Relaxed crystal structures

Mn3W(PO4)6 (R3), relaxed in r2SCAN+U:
{"group": "R3", "cell": {"a": 8.169, "c": 21.619}, "sites": [["Mn", "3a", 0, 0, 0], ["Mn", "3a", 0, 0, 0.2124], ["Mn", "3a", 0, 0, 0.5078], ["W", "3a", 0, 0, 0.7193], ["P", "9b", 0.0037, 0.291, 0.6057], ["P", "9b", 0.0099, 0.7302, 0.1107], ["O", "9b", -0.0149, 0.8045, 0.7693], ["O", "9b", 0.0845, 0.2202, 0.2617], ["O", "9b", 0.0854, 0.218, 0.556], ["O", "9b", 0.0125, 0.817, 0.0485], ["O", "9b", 0.1468, 0.4766, 0.3342], ["O", "9b", 0.1999, 0.7469, 0.8292], ["O", "9b", 0.1401, 0.5001, 0.6137], ["O", "9b", 0.2034, 0.7558, 0.1234]]}

MnW(PO4)2 (P21/m), relaxed in r2SCAN+U:
{"group": "P2_1/m", "cell": {"a": 4.919, "b": 5.934, "c": 10.066, "beta": 92.6}, "sites": [["Mn", "2e", 0.0707, 0.25, 0.2234], ["W", "2e", 0.4265, 0.25, 0.7168], ["P", "2e", 0.6079, 0.25, 0.4169], ["P", "2e", 0.8658, 0.25, 0.9046], ["O", "2e", 0.1616, 0.25, 0.8685], ["O", "2e", 0.3043, 0.25, 0.3978], ["O", "2e", 0.6996, 0.25, 0.5631], ["O", "2e", 0.8369, 0.25, 0.0514], ["O", "4f", 0.2953, 0.5531, 0.1695], ["O", "4f", 0.2607, 0.5449, 0.6578]]}

Mn5W(PO4)6 (P1), relaxed in r2SCAN+U:
{"group": "P1", "cell": {"a": 8.548, "b": 8.555, "c": 8.662, "alpha": 91.46, "beta": 118.28, "gamma": 119.58}, "sites": [["Mn", "1a", 0, 0, 0], ["Mn", "1a", 0.0048, 0.5146, 0.5005], ["Mn", "1a", 0.4201, 0.7981, 0.207], ["Mn", "1a", 0.7125, 0.6555, 0.3539], ["Mn", "1a", 0.7507, 0.1724, 0.8877], ["W", "1a", 0.4187, 0.2963, 0.71], ["P", "1a", 0.205, 0.8931, 0.3981], ["P", "1a", 0.2148, 0.4029, 0.3149], ["P", "1a", 0.4968, 0.1965, 0.1034], ["P", "1a", 0.5154, 0.7095, 0.9043], ["P", "1a", 0.9125, 0.1204, 0.6042], ["P", "1a", 0.9196, 0.6049, 0.8078], ["O", "1a", 0.0292, 0.7274, 0.4151], ["O", "1a", 0.0474, 0.2381, 0.1268], ["O", "1a", 0.092, 0.9529, 0.2464], ["O", "1a", 0.0929, 0.4632, 0.3507], ["O", "1a", 0.1044, 0.6103, 0.9641], ["O", "1a", 0.1601, 0.1927, 0.6914], ["O", "1a", 0.2669, 0.1375, 0.026], ["O", "1a", 0.3068, 0.3244, 0.4749], ["O", "1a", 0.3076, 0.6774, 0.7553], ["O", "1a", 0.3493, 0.0595, 0.5943], ["O", "1a", 0.3601, 0.8613, 0.3954], ["O", "1a", 0.4093, 0.5589, 0.3213], ["O", "1a", 0.5254, 0.543, 0.8321], ["O", "1a", 0.5329, 0.0437, 0.1394], ["O", "1a", 0.5374, 0.2404, 0.9387], ["O", "1a", 0.5479, 0.699, 0.0902], ["O", "1a", 0.6582, 0.3878, 0.2593], ["O", "1a", 0.7051, 0.9001, 0.9258], ["O", "1a", 0.7081, 0.4023, 0.762], ["O", "1a", 0.7774, 0.9292, 0.4563], ["O", "1a", 0.8816, 0.1118, 0.7633], ["O", "1a", 0.8931, 0.761, 0.8471], ["O", "1a", 0.8946, 0.273, 0.5308], ["O", "1a", 0.897, 0.5921, 0.6199]]}

Mn3(P2O7)2 (P21/c), relaxed in r2SCAN+U:
{"group": "P2_1/c", "cell": {"a": 7.056, "b": 8.162, "c": 9.417, "beta": 109.99}, "sites": [["Mn", "2a", 0, 0, 0], ["Mn", "4e", 0.1951, 0.1305, 0.527], ["P", "4e", 0.1056, 0.7177, 0.7991], ["P", "4e", 0.4033, 0.0399, 0.2942], ["O", "4e", 0.0168, 0.2233, 0.8719], ["O", "4e", 0.0174, 0.5925, 0.8837], ["O", "4e", 0.145, 0.621, 0.3759], ["O", "4e", 0.2865, 0.1164, 0.143], ["O", "4e", 0.3117, 0.6393, 0.7991], ["O", "4e", 0.3801, 0.1393, 0.4244], ["O", "4e", 0.3755, 0.5054, 0.181]]}

MnP3O9 (Cc), relaxed in r2SCAN+U:
{"group": "Cc", "cell": {"a": 13.08, "b": 19.141, "c": 9.354, "beta": 125.47}, "sites": [["Mn", "4a", 0, 0.0778, 0], ["Mn", "4a", 0.0022, 0.4099, 0.0065], ["Mn", "4a", 0.4828, 0.2567, 0.9663], ["P", "4a", 0.129, 0.1906, 0.3061], ["P", "4a", 0.1337, 0.135, 0.8152], ["P", "4a", 0.147, 0.4698, 0.8478], ["P", "4a", 0.2246, 0.3549, 0.7113], ["P", "4a", 0.2464, 0.3144, 0.2508], ["P", "4a", 0.2737, 0.0206, 0.7851], ["P", "4a", 0.3473, 0.1381, 0.6523], ["P", "4a", 0.3459, 0.202, 0.1408], ["P", "4a", 0.3623, 0.472, 0.679], ["O", "4a", 0.0192, 0.2091, 0.3096], ["O", "4a", 0.035, 0.1063, 0.8337], ["O", "4a", 0.0487, 0.4632, 0.8818], ["O", "4a", 0.0877, 0.1629, 0.6399], ["O", "4a", 0.0934, 0.1584, 0.1372], ["O", "4a", 0.1283, 0.3371, 0.0804], ["O", "4a", 0.1328, 0.4713, 0.2362], ["O", "4a", 0.1324, 0.3085, 0.5643], ["O", "4a", 0.15, 0.3974, 0.7697], ["O", "4a", 0.161, 0.0119, 0.1319], ["O", "4a", 0.2124, 0.1943, 0.9575], ["O", "4a", 0.2156, 0.2555, 0.3442], ["O", "4a", 0.2175, 0.1388, 0.4619], ["O", "4a", 0.2398, 0.0777, 0.8762], ["O", "4a", 0.2616, 0.4126, 0.624], ["O", "4a", 0.2823, 0.4705, 0.0332], ["O", "4a", 0.3288, 0.2753, 0.2016], ["O", "4a", 0.3284, 0.3658, 0.3868], ["O", "4a", 0.3449, 0.0635, 0.7207], ["O", "4a", 0.3388, 0.3258, 0.8724], ["O", "4a", 0.3493, 0.1932, 0.765], ["O", "4a", 0.3706, 0.023, 0.4376], ["O", "4a", 0.3685, 0.1459, 0.264], ["O", "4a", 0.4026, 0.4995, 0.8546], ["O", "4a", 0.4479, 0.2129, 0.114], ["O", "4a", 0.4536, 0.1407, 0.6335], ["O", "4a", 0.4686, 0.4484, 0.6727]]}

Mn2P4O13 (P21/c), relaxed in r2SCAN+U:
{"group": "P2_1/c", "cell": {"a": 8.396, "b": 8.876, "c": 13.263, "beta": 108.61}, "sites": [["Mn", "4e", 0.033, 0.0063, 0.2194], ["Mn", "4e", 0.4398, 0.5035, 0.7299], ["P", "4e", 0.1623, 0.7353, 0.9272], ["P", "4e", 0.2343, 0.699, 0.1586], ["P", "4e", 0.2685, 0.2234, 0.843], ["P", "4e", 0.479, 0.2516, 0.0682], ["O", "4e", 0.0486, 0.6298, 0.4055], ["O", "4e", 0.1258, 0.6109, 0.8481], ["O", "4e", 0.1121, 0.1493, 0.8541], ["O", "4e", 0.1274, 0.6226, 0.2128], ["O", "4e", 0.1555, 0.6618, 0.0337], ["O", "4e", 0.2259, 0.1392, 0.2681], ["O", "4e", 0.2399, 0.6266, 0.6657], ["O", "4e", 0.3502, 0.703, 0.4527], ["O", "4e", 0.3603, 0.1961, 0.4564], ["O", "4e", 0.3859, 0.1168, 0.8179], ["O", "4e", 0.4145, 0.644, 0.1907], ["O", "4e", 0.4003, 0.1164, 0.1008], ["O", "4e", 0.4845, 0.6126, 0.8624]]}

MnP4O11 (P-1), relaxed in r2SCAN+U:
{"group": "P-1", "cell": {"a": 9.302, "b": 9.344, "c": 10.799, "alpha": 108.8, "beta": 108.62, "gamma": 90.41}, "sites": [["Mn", "2i", 0.2245, 0.2664, 0.4933], ["Mn", "2i", 0.2556, 0.7671, 0.0214], ["P", "2i", 0.0868, 0.4454, 0.7501], ["P", "2i", 0.1022, 0.2339, 0.9119], ["P", "2i", 0.1055, 0.9114, 0.768], ["P", "2i", 0.2344, 0.5807, 0.3919], ["P", "2i", 0.261, 0.9161, 0.5608], ["P", "2i", 0.4139, 0.0955, 0.2802], ["P", "2i", 0.4327, 0.245, 0.0777], ["P", "2i", 0.4447, 0.5764, 0.2355], ["O", "2i", 0.0277, 0.7542, 0.0394], ["O", "2i", 0.0469, 0.1776, 0.2969], ["O", "2i", 0.0785, 0.335, 0.6138], ["O", "2i", 0.0899, 0.5365, 0.2559], ["O", "2i", 0.0929, 0.0905, 0.7833], ["O", "2i", 0.1422, 0.3677, 0.8688], ["O", "2i", 0.1773, 0.5967, 0.8141], ["O", "2i", 0.1909, 0.8642, 0.654], ["O", "2i", 0.1893, 0.03, 0.5037], ["O", "2i", 0.2134, 0.9143, 0.9032], ["O", "2i", 0.2297, 0.5131, 0.4954], ["O", "2i", 0.2525, 0.2397, 0.0367], ["O", "2i", 0.2584, 0.7614, 0.4427], ["O", "2i", 0.2967, 0.9625, 0.2013], ["O", "2i", 0.3225, 0.6074, 0.124], ["O", "2i", 0.3688, 0.5345, 0.3375], ["O", "2i", 0.388, 0.2316, 0.384], ["O", "2i", 0.4147, 0.3171, 0.6804], ["O", "2i", 0.4336, 0.9698, 0.6467], ["O", "2i", 0.4756, 0.1483, 0.1745], ["O", "2i", 0.4915, 0.1966, 0.9621], ["O", "2i", 0.4975, 0.4121, 0.1751]]}

Mn2P5O15 (P2/c), relaxed in r2SCAN+U:
{"group": "P2/c", "cell": {"a": 5.326, "b": 8.012, "c": 13.317, "beta": 105.34}, "sites": [["Mn", "4g", 0.0862, 0.2141, 0.4721], ["P", "2e", 0, 0.4298, 0.25], ["P", "4g", 0.3441, 0.3279, 0.8907], ["P", "4g", 0.5069, -0.0121, 0.8598], ["O", "2f", 0.5, 0.0897, 0.25], ["O", "4g", 0.0626, 0.3366, 0.1628], ["O", "4g", 0.1464, 0.312, 0.9507], ["O", "4g", 0.2408, 0.4476, 0.7932], ["O", "4g", 0.2122, 0.0217, 0.5835], ["O", "4g", 0.3458, 0.1541, 0.828], ["O", "4g", 0.368, 0.1303, 0.4119], ["O", "4g", 0.3827, 0.3722, 0.5575]]}

MnP4O12 (Pbcn), relaxed in r2SCAN+U:
{"group": "Pbcn", "cell": {"a": 12.614, "b": 8.231, "c": 8.729}, "sites": [["Mn", "4c", 0, 0.1421, 0.25], ["P", "8d", 0.1461, 0.3143, 0.0031], ["P", "8d", 0.1493, 0.0415, 0.5162], ["O", "8d", 0.0622, 0.2991, 0.1271], ["O", "8d", 0.0625, 0.0291, 0.6348], ["O", "8d", 0.1257, 0.4091, 0.8663], ["O", "8d", 0.1211, 0.1442, 0.3788], ["O", "8d", 0.1846, 0.1316, 0.9623], ["O", "8d", 0.2485, 0.1219, 0.5933]]}

Mn2(PO4)3 (R-3), relaxed in r2SCAN+U:
{"group": "R-3", "cell": {"a": 8.086, "c": 21.432}, "sites": [["Mn", "6c", 0, 0, 0.14], ["Mn", "6c", 0, 0, 0.3531], ["P", "18f", 0.0005, 0.2853, 0.7494], ["O", "18f", 0.0033, 0.8104, 0.1889], ["O", "18f", 0.0331, 0.1989, 0.0875], ["O", "18f", 0.0833, 0.2168, 0.6972], ["O", "18f", 0.092, 0.2218, 0.403]]}
